Relaxed surfaces of CaCu3Mn4O12 (Im-3)

Miller indices refer to the conventional cell with roughly a = 7.2 Å. A slab's termination, or an adsorbate's site, needn't be the most stable one. Unless it was free, the lattice is the bulk crystal's, which may come from another functional.

A (110) slab (3 Ca, 9 Cu, 12 Mn and 36 O atoms, net moment 28.9 μB), relaxed in r2SCAN with the first 25 atoms held:
60
Lattice="6.2186 0 0 -2.0729 5.863 0 0 0 29.6408" pbc="T T F"
O -0.499 1.95 11.976
O 2.14 5.684 11.976
O 2.005 1.239 12.587
O 3.646 3.559 12.587
O -0.067 4.445 12.898
Ca 0 0 13.51
Mn 3.109 0 13.51
Mn -1.036 2.931 13.51
Cu 2.073 2.931 13.51
O 4.213 1.418 14.121
O 0.499 2.304 14.432
O 2.14 4.624 14.432
O 2.005 0.179 15.044
O 4.645 3.912 15.044
O 5.719 0.353 15.966
Mn 1.036 1.466 16.048
Cu 4.146 1.466 16.048
Cu 0 4.397 16.048
Mn 3.109 4.397 16.048
O 2.572 2.578 16.131
O 0.067 2.752 17.053
O 1.573 4.882 17.053
O 1.573 0.628 17.665
O 4.078 4.17 17.665
O 4.078 1.513 17.976
O 1.675 0.606 7.549
O 4.133 4.082 7.549
O 4.063 1.524 7.892
Cu -2.031 5.833 8.336
Ca 2.119 2.899 8.435
Mn 3.019 0.124 8.53
Mn 5.035 2.975 8.53
O 0.165 4.28 8.923
O 0.123 1.688 9.304
O 2.595 5.184 9.304
O 2.588 0.975 10.039
O 4.089 3.098 10.039
O 1.573 3.285 10.879
Cu 0.017 4.385 10.932
Mn 0.991 1.468 10.953
Cu 4.143 1.468 11.035
Mn 3.092 4.439 10.953
O -1.569 5.507 11.031
Cu 6.208 0.007 18.53
Mn 3.1 0.003 18.595
Ca 2.081 2.926 18.611
Mn 5.176 2.939 18.595
O 0.095 4.33 19.232
O 0.081 1.679 19.46
O 2.59 5.227 19.46
O 2.575 0.99 20.172
O 4.071 3.105 20.172
Mn 0.867 1.454 21.124
Cu 4.117 1.486 21.124
Mn 3.064 4.561 21.124
Cu 0.053 4.36 21.232
O 1.606 3.262 21.292
O -1.494 5.453 21.485
O -0.575 2.048 21.983
O 2.023 5.722 21.983

A (110) slab (3 Ca, 9 Cu, 12 Mn and 36 O atoms, net moment 27 μB), relaxed in r2SCAN with the first 25 atoms held:
60
Lattice="6.2186 0 0 -2.0729 5.863 0 0 0 29.6408" pbc="T T F"
O -0.499 1.95 11.976
O 2.14 5.684 11.976
O 2.005 1.239 12.587
O 3.646 3.559 12.587
O -0.067 4.445 12.898
Ca 0 0 13.51
Mn 3.109 0 13.51
Mn -1.036 2.931 13.51
Cu 2.073 2.931 13.51
O 4.213 1.418 14.121
O 0.499 2.304 14.432
O 2.14 4.624 14.432
O 2.005 0.179 15.044
O 4.645 3.912 15.044
O 5.719 0.353 15.966
Mn 1.036 1.466 16.048
Cu 4.146 1.466 16.048
Cu 0 4.397 16.048
Mn 3.109 4.397 16.048
O 2.572 2.578 16.131
O 0.067 2.752 17.053
O 1.573 4.882 17.053
O 1.573 0.628 17.665
O 4.078 4.17 17.665
O 4.078 1.513 17.976
O 1.674 0.605 7.55
O 4.133 4.083 7.55
O 4.062 1.525 7.892
Cu -2.03 5.833 8.338
Ca 2.119 2.899 8.436
Mn 3.02 0.124 8.53
Mn 5.035 2.975 8.53
O 0.166 4.28 8.923
O 0.123 1.687 9.303
O 2.596 5.185 9.303
O 2.588 0.975 10.039
O 4.089 3.098 10.039
O 1.573 3.285 10.879
Cu 0.017 4.385 10.933
Mn 0.991 1.468 10.954
Cu 4.143 1.467 11.035
Mn 3.092 4.439 10.954
O -1.569 5.506 11.031
Cu -2.071 5.862 18.539
Mn 3.078 0.025 18.608
Ca 2.071 2.933 18.603
Mn 5.148 2.952 18.608
O 0.1 4.327 19.216
O 0.085 1.673 19.46
O 2.597 5.225 19.46
O 2.551 0.967 20.138
O 4.084 3.135 20.138
Mn 0.846 1.473 21.078
Mn 3.039 4.574 21.078
Cu 4.117 1.486 21.165
O 1.604 3.263 21.215
Cu 0.042 4.367 21.204
O -1.533 5.481 21.37
O -0.492 2.073 21.989
O 2.027 5.636 21.989

A (100) slab (3 Ca, 9 Cu, 12 Mn and 36 O atoms, net moment 31.4 μB), relaxed in r2SCAN:
60
Lattice="7.1806 0 0 0 7.1806 0 0 0 25.7909" pbc="T T F"
O 4.624 3.59 7.443
O 7.049 3.59 7.589
O 7.165 1.084 7.828
Mn 5.812 2.191 7.799
Mn 5.812 4.989 7.799
O 7.165 6.096 7.828
Cu 0.126 0 9.278
Cu 3.585 0 9.276
O 4.894 1.439 9.26
O 4.894 5.742 9.26
O 2.336 1.424 9.394
Cu 0.313 3.59 9.354
Ca 3.499 3.59 9.37
O 2.336 5.756 9.394
O 5.817 3.59 10.464
O 0.068 1.29 10.648
O 0.068 5.891 10.648
O 1.56 3.59 10.659
Mn 1.915 1.75 11.09
Mn 5.45 1.793 11.074
Mn 1.915 5.431 11.09
Mn 5.45 5.387 11.074
O 3.693 2.281 11.497
O 3.693 4.9 11.497
O 2.231 0 11.636
O 5.09 0 11.579
Ca 0.084 0 12.895
Cu 3.681 0 12.895
O 1.37 2.158 12.895
O 5.974 2.177 12.895
Cu 0.108 3.59 12.895
Cu 3.666 3.59 12.895
O 1.37 5.022 12.895
O 5.974 5.003 12.895
O 2.231 0 14.155
O 5.09 0 14.211
O 3.693 2.281 14.294
O 3.693 4.9 14.294
Mn 1.915 1.75 14.701
Mn 5.45 1.793 14.717
Mn 1.915 5.431 14.701
Mn 5.45 5.387 14.717
O 0.068 1.29 15.143
O 1.56 3.59 15.132
O 0.068 5.891 15.143
O 5.817 3.59 15.326
O 2.336 1.424 16.397
Cu 0.313 3.59 16.437
Ca 3.499 3.59 16.421
O 2.336 5.756 16.397
Cu 0.126 0 16.513
Cu 3.585 0 16.515
O 4.894 1.439 16.531
O 4.894 5.742 16.531
O 7.165 1.084 17.963
Mn 5.812 2.191 17.992
Mn 5.812 4.989 17.992
O 7.165 6.096 17.963
O 7.049 3.59 18.202
O 4.624 3.59 18.348

A (100) slab (3 Ca, 9 Cu, 12 Mn and 36 O atoms, net moment 35 μB), relaxed in r2SCAN:
60
Lattice="7.1806 0 0 0 7.1806 0 0 0 25.7909" pbc="T T F"
O 6.985 3.59 7.281
O 4.566 3.59 7.474
Mn 5.805 2.222 7.801
Mn 5.805 4.959 7.801
O 0.084 1.242 8.026
O 0.084 5.939 8.026
Cu 0.603 3.59 8.916
Cu 0.097 0 9.329
Cu 3.621 0 9.333
O 4.878 1.402 9.272
O 4.878 5.779 9.272
O 2.38 1.354 9.403
Ca 3.554 3.59 9.425
O 2.38 5.827 9.403
O 1.525 3.59 10.512
O 5.749 3.59 10.463
O 0.053 1.283 10.699
O 0.053 5.897 10.699
Mn 1.877 1.76 11.089
Mn 5.431 1.818 11.083
Mn 1.877 5.421 11.089
Mn 5.431 5.363 11.083
O 3.659 2.275 11.507
O 3.659 4.906 11.507
O 5.066 0 11.58
O 2.196 0 11.653
Ca 0.042 0 12.895
Cu 3.662 0 12.895
O 1.358 2.206 12.895
O 5.95 2.194 12.895
Cu 0.073 3.59 12.895
Cu 3.63 3.59 12.895
O 1.358 4.974 12.895
O 5.95 4.987 12.895
O 2.196 0 14.138
O 5.066 0 14.211
O 3.659 2.275 14.284
O 3.659 4.906 14.284
Mn 1.877 1.76 14.702
Mn 5.431 1.818 14.708
Mn 1.877 5.421 14.702
Mn 5.431 5.363 14.708
O 0.053 1.283 15.092
O 0.053 5.897 15.092
O 1.525 3.59 15.279
O 5.749 3.59 15.328
O 2.38 1.354 16.388
Ca 3.554 3.59 16.366
O 2.38 5.827 16.388
Cu 0.097 0 16.462
Cu 3.621 0 16.458
O 4.878 1.402 16.519
O 4.878 5.779 16.519
Cu 0.603 3.59 16.875
O 0.084 1.242 17.764
O 0.084 5.939 17.764
Mn 5.805 2.222 17.99
Mn 5.805 4.959 17.99
O 4.566 3.59 18.317
O 6.985 3.59 18.51

A (310) slab (5 Ca, 15 Cu, 20 Mn and 60 O atoms, net moment 53 μB), relaxed in r2SCAN with the first 40 atoms held:
100
Lattice="7.1806 0 0 -3.5903 11.3536 0 0 0 26.9576" pbc="T T F"
O 2.286 1.585 11.287
O 4.895 1.585 11.287
Mn 1.795 3.406 11.5
Mn 5.385 3.406 11.5
Cu 0 9.083 11.5
Ca 3.59 9.083 11.5
O -1.304 5.227 11.713
O 1.304 5.227 11.713
O 0 2.896 11.848
O -1.421 10.32 11.913
O 1.421 10.32 11.913
O 3.59 6.613 12.051
Cu 0 1.135 12.635
Cu 3.59 1.135 12.635
Mn -1.795 6.812 12.635
Mn 1.795 6.812 12.635
O 0 7.012 13.219
O 2.169 3.304 13.358
O 5.011 3.304 13.358
O 3.59 10.728 13.423
O -2.286 8.397 13.558
O 2.286 8.397 13.558
Ca 0 4.541 13.771
Cu 3.59 4.541 13.771
Mn -1.795 10.218 13.771
Mn 1.795 10.218 13.771
O 2.286 0.686 13.984
O 4.895 0.686 13.984
O 0 9.708 14.118
O 2.169 5.779 14.183
O 5.011 5.779 14.183
O 0 2.071 14.322
Mn 1.795 2.271 14.906
Mn 5.385 2.271 14.906
Cu 0 7.947 14.906
Cu 3.59 7.947 14.906
O 3.59 2.47 15.49
O -2.169 10.116 15.629
O 2.169 10.116 15.629
O 0 6.187 15.694
O 0 4.373 7.363
O 3.59 4.286 7.908
Mn 1.694 4.572 7.999
Mn 5.486 4.572 7.999
O 0 8.163 8.377
O 1.36 1.066 8.862
O 5.821 1.066 8.862
Cu 0 9.857 8.929
O -1.477 6.032 9.072
O 1.477 6.032 9.072
Mn -1.756 7.865 9.148
Mn 1.756 7.865 9.148
Cu 0 2.224 9.244
Ca 3.59 2.322 9.241
O -1.83 9.802 9.151
O 1.83 9.802 9.151
O 3.59 7.552 9.441
O 1.378 3.428 9.618
O 5.802 3.428 9.618
O 3.59 0.088 9.696
Mn 1.754 0.09 10.312
Mn 5.426 0.09 10.312
Cu 0 5.662 10.348
Cu 3.59 5.794 10.315
O 0 0.072 10.933
O 3.59 3.961 10.992
O -1.402 7.832 11.108
O 1.402 7.832 11.108
O 1.275 3.844 15.876
O 5.906 3.844 15.876
Cu 3.59 11.307 16.002
Mn -1.774 5.709 16.122
Mn 1.774 5.709 16.122
Ca 0 11.305 16.08
O -2.296 7.492 16.251
O 2.296 7.492 16.251
O 1.435 1.163 16.399
O 5.746 1.163 16.399
O 3.59 5.133 16.646
O 0 8.915 16.572
Cu 0 3.464 17.211
Mn -1.849 9.083 17.188
Mn 1.849 9.083 17.188
Cu 3.59 3.339 17.339
O 3.59 9.125 17.818
O -1.365 5.714 17.894
O 1.365 5.714 17.894
O -1.37 10.675 18.14
O 1.37 10.675 18.14
Mn 1.667 1.204 18.18
Mn 5.513 1.204 18.18
O 3.59 1.646 18.169
O 1.399 2.955 18.307
O 5.781 2.955 18.307
Cu 0 6.88 18.29
Ca 3.59 6.865 18.294
O 0 0.743 18.667
O -1.306 8.133 18.764
O 1.306 8.133 18.764
Cu 0 9.619 18.929

A (503) slab (9 Ca, 27 Cu, 36 Mn and 108 O atoms, net moment 90.2 μB), relaxed in r2SCAN with the first 66 atoms held:
180
Lattice="7.1806 0 0 3.5903 20.9349 0 0 0 27.4501" pbc="T T F"
Mn 1.795 4.926 11.82
Mn 5.385 4.926 11.82
Cu 3.59 15.393 11.82
Cu 7.181 15.393 11.82
O 1.421 6.718 12.323
O 5.76 6.718 12.323
O 2.286 9.249 12.32
O 4.895 9.249 12.32
Cu 3.59 2.463 12.436
Ca 7.181 2.463 12.436
O 3.59 5.154 12.393
Mn 5.385 12.93 12.436
Mn 8.976 12.93 12.436
O 3.59 13.544 12.368
O 7.181 12.317 12.504
O 5.011 19.143 12.549
O 9.35 19.143 12.549
O 7.181 20.706 12.478
O 5.876 16.612 12.551
O 8.485 16.612 12.551
Mn 1.795 0 13.052
Mn 5.385 0 13.052
Cu 3.59 10.467 13.052
Cu 7.181 10.467 13.052
O 7.181 0.229 13.625
O 2.169 1.792 13.554
O 5.011 1.792 13.554
O 1.304 4.323 13.552
O 5.876 4.323 13.552
O 7.181 8.618 13.599
O 3.59 7.391 13.736
Mn 1.795 8.005 13.667
Mn 5.385 8.005 13.667
O 3.59 15.781 13.71
Cu 3.59 18.472 13.667
Ca 7.181 18.472 13.667
O 2.286 11.686 13.783
O 4.895 11.686 13.783
O 5.76 14.217 13.78
O 8.602 14.217 13.78
Cu 3.59 5.542 14.283
Cu 7.181 5.542 14.283
Mn 5.385 16.009 14.283
Mn 8.976 16.009 14.283
O 3.59 3.692 14.831
O 5.011 17.801 14.786
O 9.35 17.801 14.786
O 5.876 20.332 14.783
O 8.485 20.332 14.783
Mn 1.795 3.079 14.899
Mn 5.385 3.079 14.899
O 7.181 10.855 14.941
Ca 3.59 13.546 14.899
Cu 7.181 13.546 14.899
O 7.181 16.238 14.856
O 7.181 2.465 14.967
O 1.304 6.76 15.014
O 5.876 6.76 15.014
O 2.169 9.291 15.012
O 5.011 9.291 15.012
Cu 3.59 0.616 15.515
Cu 7.181 0.616 15.515
Mn 5.385 11.083 15.515
Mn 8.976 11.083 15.515
O 5.76 12.875 16.017
O 8.602 12.875 16.017
O 5.759 18.105 7.676
O 8.602 18.105 7.676
O 3.59 19.515 7.682
Ca 3.59 1.439 7.758
O 3.59 6.975 8.28
Mn 5.328 19.725 8.309
Mn 9.033 19.725 8.309
O 1.556 0.672 8.527
O 5.625 0.672 8.527
O 7.181 6.076 8.522
O 7.181 20.093 8.626
O 2.295 3.176 8.655
O 4.886 3.176 8.655
Ca 3.59 17.384 8.74
Cu 7.181 17.373 8.665
Mn 1.806 6.74 8.754
Mn 5.375 6.74 8.754
O 5.046 13.135 8.828
O 9.315 13.135 8.828
O 7.181 14.574 8.829
Cu 7.181 4.315 9.317
Cu 3.59 4.248 9.388
Mn 5.434 14.703 9.456
Mn 8.927 14.703 9.456
Cu 3.59 12.405 9.835
O 3.59 15.13 9.783
O 5.761 16.65 9.765
O 8.6 16.65 9.765
Mn 1.779 1.893 9.917
Mn 5.402 1.893 9.917
O 7.181 2.525 9.859
O 3.59 9.687 9.947
Ca 7.181 12.407 9.949
O 1.439 8.105 9.965
O 5.742 8.105 9.965
O 4.883 19.182 9.951
O 9.479 19.182 9.951
O 3.59 1.319 10.109
O 2.319 5.436 10.069
O 4.862 5.436 10.069
Mn 1.864 9.861 10.595
Mn 5.317 9.861 10.595
Cu 7.181 20.392 10.575
Cu 3.59 20.4 10.666
O 7.181 10.182 10.94
O 2.145 11.726 10.991
O 5.036 11.726 10.991
O 5.877 14.221 11.125
O 8.484 14.221 11.125
O 7.181 18.497 11.123
O 7.181 4.776 11.216
Ca 3.59 7.4 11.231
Cu 7.181 7.438 11.152
Mn 5.406 17.852 11.211
Mn 8.955 17.852 11.211
O 1.306 0.647 11.315
O 5.874 0.647 11.315
O 3.59 17.244 11.261
O 2.144 3.159 11.351
O 5.037 3.159 11.351
O 3.59 19.645 15.896
O 4.888 15.387 16.037
O 9.473 15.387 16.037
Cu 3.59 8.609 16.066
Ca 7.181 8.617 16.095
O 3.59 11.381 16.08
O 2.304 1.801 16.238
O 4.877 1.801 16.238
O 3.59 5.941 16.168
Mn 5.235 18.984 16.237
Mn 9.126 18.984 16.237
O 1.43 4.315 16.354
O 5.75 4.315 16.354
O 7.181 18.571 16.62
Cu 3.59 16.544 16.705
Mn 1.805 6.116 16.782
Mn 5.376 6.116 16.782
Cu 7.181 16.647 16.844
O 2.153 7.998 17.168
O 5.027 7.998 17.168
O 5.845 10.506 17.252
O 8.517 10.506 17.252
O 7.181 1.021 17.355
O 7.181 6.416 17.382
Mn 5.48 13.989 17.403
Mn 8.881 13.989 17.403
O 4.895 17.627 17.356
O 9.466 17.627 17.356
O 7.181 14.834 17.454
Cu 7.181 3.617 17.56
O 3.59 13.647 17.64
Ca 3.59 3.792 17.671
O 5.41 20.22 17.667
O 8.951 20.22 17.667
Mn 1.738 1.247 17.844
Mn 5.442 1.247 17.844
Cu 7.181 20.112 17.797
Cu 7.181 11.678 18.038
Cu 3.59 11.788 18.04
O 3.59 0.939 18.464
O 2.308 5.644 18.479
O 4.873 5.644 18.479
Mn 1.902 9.137 18.541
Mn 5.279 9.137 18.541
O 1.479 2.79 18.553
O 5.702 2.79 18.553
O 5.773 12.816 18.63
O 8.588 12.816 18.63
O 3.59 9.98 18.666
O 7.181 8.914 18.866
Cu 3.59 6.776 19.153
Cu 7.181 7.068 19.202
O 2.205 7.877 19.753
O 4.976 7.877 19.753
